Relaxed structures from a DFT study of an adatom of Al on free-standing monolayer h-BN

They can include metastable forms and reference structures, such as a clean host or a free molecule. Learned potentials proposed many of the starting structures, and made any amorphous part.

A slab (AlB81N81, charge +1), relaxed in rev-vdW-DF2:
163
Lattice="22.5838 0 0 -11.2919 19.5581 0 0 0 16" pbc="T T F"
N 1.255 7.967 6.849
B 0 8.693 6.847
B 2.51 8.693 6.847
N -2.51 10.141 6.849
N 0 10.141 6.843
N 2.51 10.141 6.845
B -1.255 10.866 6.844
B 1.255 10.866 6.843
B 3.764 10.865 6.85
N -1.255 12.315 6.843
N 1.255 12.315 6.843
B -2.509 13.038 6.848
B 0 13.039 6.843
B 2.509 13.038 6.849
N -2.51 14.488 6.849
N 0 14.488 6.845
B -1.254 15.212 6.847
B 1.254 15.212 6.849
N -1.255 16.662 6.85
B -0.001 0.025 6.913
B 5.03 0.005 6.905
B 7.533 0.003 6.868
B 10.039 0.002 6.854
B 12.545 0.002 6.858
B 15.05 0.003 6.877
B 17.554 0.005 6.912
N 2.511 1.448 6.933
N 5.02 1.45 6.9
N 7.529 1.45 6.867
N 10.038 1.45 6.855
N 12.546 1.45 6.859
N 15.054 1.45 6.877
N 17.563 1.45 6.908
N 20.073 1.449 6.936
N 0 1.451 6.902
B -1.262 2.184 6.907
B 1.262 2.184 6.905
B 3.774 2.18 6.904
B 6.28 2.177 6.877
B 8.786 2.175 6.858
B 11.292 2.175 6.856
B 13.798 2.175 6.866
B 16.303 2.177 6.887
B 18.809 2.18 6.911
N -1.256 3.621 6.89
N 1.256 3.621 6.887
N 3.766 3.622 6.882
N 6.275 3.622 6.867
N 8.783 3.622 6.857
N 11.292 3.622 6.857
N 13.8 3.622 6.865
N 16.309 3.622 6.879
N 18.818 3.622 6.891
B 5.024 4.35 6.868
B 7.532 4.348 6.859
B 10.038 4.347 6.856
B 12.545 4.347 6.86
B 15.052 4.348 6.869
B 17.56 4.35 6.879
B 0 4.351 6.877
B 2.514 4.351 6.877
B 20.069 4.351 6.883
N -2.51 5.794 6.869
N 0 5.793 6.863
N 2.51 5.794 6.862
N 5.02 5.795 6.858
N 7.529 5.795 6.856
N 10.037 5.795 6.857
N 12.546 5.795 6.862
N 15.055 5.795 6.867
N 17.564 5.795 6.87
B -3.767 6.521 6.865
B -1.256 6.521 6.86
B 1.256 6.521 6.857
B 3.767 6.521 6.856
B 6.276 6.52 6.855
B 8.784 6.519 6.857
B 11.292 6.518 6.861
B 13.8 6.519 6.865
B 16.308 6.52 6.866
N -3.765 7.968 6.859
N -1.255 7.967 6.852
N 3.765 7.968 6.85
N 6.274 7.968 6.854
N 8.783 7.967 6.861
N 11.292 7.967 6.867
N 13.801 7.967 6.868
N 16.31 7.968 6.864
B -5.02 8.692 6.86
B -2.51 8.693 6.853
B 5.02 8.692 6.852
B 7.529 8.69 6.86
B 10.037 8.688 6.868
B 12.546 8.688 6.871
B 15.055 8.69 6.867
N -5.02 10.141 6.86
N 5.019 10.141 6.854
N 7.529 10.14 6.867
N 10.037 10.14 6.879
N 12.546 10.139 6.881
N 15.055 10.14 6.872
B -6.273 10.862 6.867
B -3.764 10.865 6.853
B 6.273 10.862 6.863
B 8.782 10.859 6.879
B 11.292 10.857 6.89
B 13.801 10.859 6.882
N -6.275 12.314 6.871
N -3.765 12.315 6.853
N 3.765 12.315 6.853
N 6.274 12.314 6.871
N 8.783 12.313 6.894
N 11.292 12.312 6.911
N 13.8 12.313 6.894
B -5.018 13.037 6.862
B 5.017 13.037 6.863
B 7.526 13.032 6.887
B 10.036 13.026 6.915
B 12.547 13.026 6.914
B 15.057 13.032 6.885
N -7.529 14.487 6.892
N -5.02 14.488 6.864
N 2.51 14.488 6.852
N 5.02 14.488 6.869
N 7.529 14.487 6.896
N 10.038 14.486 6.941
N 12.545 14.486 6.939
B -8.777 15.2 6.909
B -6.269 15.209 6.879
B -3.762 15.212 6.857
B 3.762 15.212 6.863
B 6.269 15.209 6.884
B 8.777 15.2 6.913
N -8.781 16.659 6.904
N -6.273 16.662 6.888
N -3.764 16.662 6.862
N 1.255 16.662 6.852
N 3.764 16.662 6.869
N 6.273 16.662 6.895
N 8.78 16.659 6.909
B -10.016 17.372 6.914
B -7.515 17.386 6.907
B -5.012 17.387 6.878
B -2.507 17.386 6.856
B 0 17.386 6.851
B 2.506 17.386 6.861
B 5.012 17.387 6.885
B 7.514 17.386 6.913
B 10.015 17.372 6.916
N -7.528 18.835 6.934
N -5.018 18.835 6.883
N -2.509 18.835 6.858
N 0 18.835 6.853
N 2.509 18.835 6.864
N 5.017 18.835 6.891
N 7.527 18.835 6.939
B 2.531 0.013 6.959
B 20.052 0.013 6.961
B 11.292 15.186 6.963
N 11.292 16.666 7.004
N -10.043 18.831 7.002
N 10.042 18.831 7.002
Al 11.296 18.114 9.157

A slab (AlB81N81, net moment 1 μB), relaxed in rev-vdW-DF2:
163
Lattice="22.5838 0 0 -11.2919 19.5581 0 0 0 16" pbc="T T F"
B 10.037 0 6.645
B 12.546 0 6.64
B 15.055 0 6.65
N 10.037 1.449 6.644
N 12.546 1.449 6.643
B 8.783 2.173 6.644
B 11.292 2.173 6.642
B 13.801 2.173 6.648
N -1.255 3.623 6.644
N 1.255 3.624 6.629
N 3.764 3.623 6.633
N 6.273 3.622 6.633
N 8.783 3.622 6.634
N 11.292 3.622 6.639
N 13.801 3.622 6.646
B -2.509 4.347 6.643
B 0.001 4.348 6.626
B 2.51 4.347 6.621
B 5.019 4.347 6.623
B 7.528 4.347 6.626
B 10.037 4.346 6.633
B 12.546 4.347 6.641
B 15.055 4.347 6.648
N -2.51 5.795 6.625
N 0 5.796 6.607
N 2.509 5.796 6.6
N 5.019 5.795 6.603
N 7.528 5.795 6.612
N 10.037 5.795 6.627
N 12.546 5.795 6.639
N 15.056 5.795 6.644
N 17.565 5.795 6.639
B -3.764 6.52 6.628
B -1.255 6.52 6.609
B 1.255 6.52 6.596
B 3.764 6.52 6.594
B 6.273 6.52 6.601
B 8.782 6.52 6.617
B 11.292 6.519 6.633
B 13.801 6.52 6.642
B 16.31 6.52 6.64
N -3.764 7.968 6.62
N -1.255 7.968 6.599
N 1.254 7.969 6.584
N 3.764 7.968 6.582
N 6.273 7.968 6.592
N 8.782 7.968 6.613
N 11.292 7.968 6.634
N 13.801 7.968 6.644
N 16.31 7.968 6.639
B -5.019 8.693 6.631
B -2.51 8.693 6.608
B 0 8.693 6.589
B 2.509 8.693 6.58
B 5.018 8.693 6.584
B 7.528 8.692 6.601
B 10.037 8.692 6.627
B 12.546 8.692 6.644
B 15.056 8.692 6.645
N -5.019 10.141 6.634
N -2.51 10.141 6.608
N -0.001 10.142 6.586
N 2.509 10.141 6.578
N 5.018 10.141 6.582
N 7.528 10.141 6.603
N 10.037 10.141 6.634
B -6.274 10.866 6.65
B -3.764 10.866 6.624
B -1.255 10.866 6.598
B 1.254 10.866 6.583
B 3.764 10.866 6.58
B 6.273 10.865 6.594
B 8.782 10.865 6.623
N -3.764 12.315 6.632
N -1.255 12.315 6.603
N 1.254 12.315 6.586
N 3.763 12.314 6.584
N 6.273 12.314 6.6
N 8.782 12.314 6.634
B -2.51 13.039 6.622
B 0 13.039 6.598
B 2.509 13.039 6.588
B 5.018 13.038 6.596
B 7.527 13.038 6.621
N -2.51 14.488 6.632
N 0 14.488 6.607
N 2.509 14.488 6.598
N 5.018 14.487 6.608
N 7.526 14.486 6.629
B -1.255 15.212 6.624
B 1.254 15.212 6.608
B 3.763 15.212 6.609
B 6.273 15.211 6.627
N -1.255 16.661 6.634
N 1.254 16.661 6.62
N 3.764 16.661 6.625
N 6.272 16.66 6.644
B -2.509 17.385 6.649
B 0 17.385 6.63
B 2.509 17.385 6.627
B 5.018 17.384 6.643
N 0 18.834 6.638
N 2.509 18.834 6.638
B 2.512 0.002 6.699
B 5.02 0.001 6.679
B 7.528 0 6.66
B 17.563 0 6.678
B 20.066 0.005 6.726
N 2.51 1.45 6.676
N 5.019 1.449 6.666
N 7.528 1.449 6.653
N 15.056 1.449 6.655
N 17.565 1.449 6.678
N 20.075 1.449 6.698
N 0.001 1.455 6.666
B -1.252 2.177 6.67
B 1.256 2.176 6.655
B 3.764 2.174 6.66
B 6.273 2.174 6.651
B 16.309 2.174 6.663
B 18.818 2.175 6.678
N 16.31 3.622 6.655
N 18.82 3.622 6.657
B 17.565 4.347 6.65
N 12.546 10.141 6.654
N 15.056 10.141 6.653
B 11.291 10.865 6.652
B 13.801 10.865 6.661
N -6.274 12.314 6.66
N 11.291 12.314 6.667
N 13.801 12.314 6.674
B -7.528 13.038 6.675
B -5.019 13.039 6.652
B 10.037 13.038 6.661
B 12.546 13.037 6.68
N -7.528 14.487 6.686
N -5.019 14.488 6.662
N 10.037 14.487 6.677
N 12.546 14.487 6.695
B -8.783 15.211 6.696
B -6.273 15.212 6.679
B -3.764 15.212 6.652
B 8.78 15.209 6.656
B 11.291 15.209 6.7
N -8.783 16.661 6.702
N -6.273 16.661 6.685
N -3.764 16.661 6.66
N 8.778 16.657 6.667
N 11.293 16.659 6.728
B -10.035 17.384 6.719
B -7.527 17.386 6.695
B -5.018 17.385 6.674
B 7.526 17.381 6.671
N -10.035 18.834 6.725
N -7.527 18.834 6.693
N -5.018 18.834 6.673
N -2.509 18.834 6.652
N 5.018 18.834 6.657
N 7.528 18.833 6.7
B 0.008 0.012 6.759
B 10.031 17.372 6.76
N 10.037 18.834 6.805
Al 10.359 18.65 9.422

A slab (AlB81N81, charge -1), relaxed in rev-vdW-DF2:
163
Lattice="22.5838 0 0 -11.2919 19.5581 0 0 0 16" pbc="T T F"
N 0 10.142 6.53
N 2.509 10.142 6.53
B -1.254 10.864 6.529
B 1.255 10.863 6.515
B 3.763 10.864 6.529
N -3.764 12.314 6.547
N -1.254 12.314 6.509
N 1.255 12.315 6.494
N 3.764 12.314 6.509
N 6.273 12.314 6.546
B -2.509 13.039 6.528
B 0 13.038 6.501
B 2.509 13.038 6.5
B 5.018 13.039 6.528
N -2.509 14.488 6.536
N 0 14.488 6.508
N 2.509 14.488 6.508
N 5.018 14.488 6.535
B -1.255 15.212 6.532
B 1.255 15.212 6.518
B 3.764 15.212 6.532
N 1.255 16.661 6.546
B 10.036 -0.001 6.64
B 12.547 -0.001 6.626
B 15.057 -0.001 6.64
N -3.762 7.967 6.644
N -1.254 7.968 6.618
N 1.255 7.97 6.606
N 3.763 7.968 6.618
N 6.271 7.967 6.644
B -5.015 8.69 6.631
B -2.506 8.689 6.606
B 0.002 8.689 6.584
B 2.508 8.689 6.584
B 5.015 8.689 6.606
B 7.524 8.69 6.631
B 10.035 8.692 6.649
B 15.058 8.692 6.649
N -5.018 10.141 6.594
N -2.509 10.141 6.558
N 5.018 10.141 6.557
N 7.527 10.141 6.593
N 10.037 10.141 6.624
N 12.547 10.141 6.637
N 15.057 10.141 6.624
B -6.272 10.866 6.603
B -3.762 10.864 6.564
B 6.272 10.864 6.564
B 8.781 10.866 6.602
B 11.291 10.868 6.628
B 13.802 10.868 6.629
N -6.273 12.315 6.593
N 8.782 12.315 6.592
N 11.292 12.315 6.628
N 13.801 12.315 6.628
B -7.528 13.043 6.621
B -5.018 13.04 6.574
B 7.528 13.04 6.573
B 10.037 13.043 6.62
B 12.547 13.044 6.644
N -7.527 14.489 6.644
N -5.018 14.488 6.586
N 7.527 14.488 6.585
N 10.037 14.489 6.643
B -6.274 15.216 6.633
B -3.764 15.213 6.573
B 6.274 15.213 6.572
B 8.783 15.216 6.632
N -3.763 16.66 6.602
N -1.254 16.66 6.56
N 3.763 16.66 6.56
N 6.272 16.66 6.601
B -2.51 17.386 6.598
B 0 17.385 6.571
B 2.51 17.385 6.571
B 5.02 17.386 6.598
N -2.508 18.833 6.636
N 0 18.833 6.609
N 2.509 18.833 6.609
N 5.017 18.833 6.636
B 7.525 0 6.684
B 17.568 0 6.684
N 7.528 1.447 6.719
N 10.037 1.448 6.675
N 12.547 1.448 6.661
N 15.056 1.448 6.674
N 17.565 1.447 6.718
B 8.778 2.171 6.707
B 11.29 2.172 6.678
B 13.803 2.172 6.678
B 16.315 2.171 6.707
N 8.781 3.621 6.723
N 11.291 3.621 6.696
N 13.802 3.621 6.696
N 16.312 3.621 6.722
B 7.52 4.343 6.749
B 10.034 4.344 6.707
B 12.547 4.345 6.696
B 15.06 4.344 6.707
B 17.573 4.343 6.749
N 0.001 5.8 6.747
N 2.508 5.8 6.748
N 7.526 5.794 6.724
N 10.036 5.794 6.699
N 12.547 5.794 6.692
N 15.057 5.794 6.699
N 17.567 5.794 6.723
B -3.756 6.515 6.71
B -1.248 6.515 6.706
B 1.255 6.517 6.698
B 3.758 6.515 6.707
B 6.266 6.515 6.711
B 8.778 6.517 6.694
B 11.29 6.518 6.686
B 13.803 6.518 6.686
B 16.315 6.517 6.694
N 8.781 7.968 6.659
N 11.291 7.968 6.665
N 13.802 7.968 6.665
N 16.312 7.968 6.659
B 12.547 8.692 6.655
N 12.547 14.489 6.678
B -8.783 15.221 6.693
B 11.292 15.221 6.692
N -6.272 16.661 6.67
N 8.781 16.661 6.67
B -7.529 17.393 6.744
B -5.02 17.387 6.656
B 7.529 17.387 6.655
B 10.039 17.393 6.744
N -5.016 18.832 6.697
N 7.525 18.832 6.697
B 5.015 0.001 6.771
B 20.078 0.001 6.771
N 5.02 1.446 6.809
N 20.073 1.446 6.808
B 6.264 2.17 6.775
B 18.829 2.17 6.775
N 6.271 3.621 6.796
N 18.822 3.621 6.795
B -2.496 4.34 6.839
B 5.006 4.34 6.84
N -2.507 5.795 6.758
N 5.016 5.795 6.759
N -8.782 16.661 6.758
N 11.291 16.661 6.758
B -10.037 17.4 6.829
N -7.524 18.832 6.801
N 10.033 18.832 6.801
B -0.003 0.018 6.94
B 2.512 0.018 6.94
B -1.237 2.157 6.945
B 3.747 2.157 6.945
B 0.01 4.353 6.937
B 2.499 4.353 6.938
N -1.254 3.624 6.954
N 3.763 3.624 6.955
N -10.037 18.829 6.952
N -0.017 1.436 7.077
N 2.527 1.436 7.077
N 1.255 3.644 7.095
B 1.255 2.158 7.509
Al 1.257 3.188 9.506
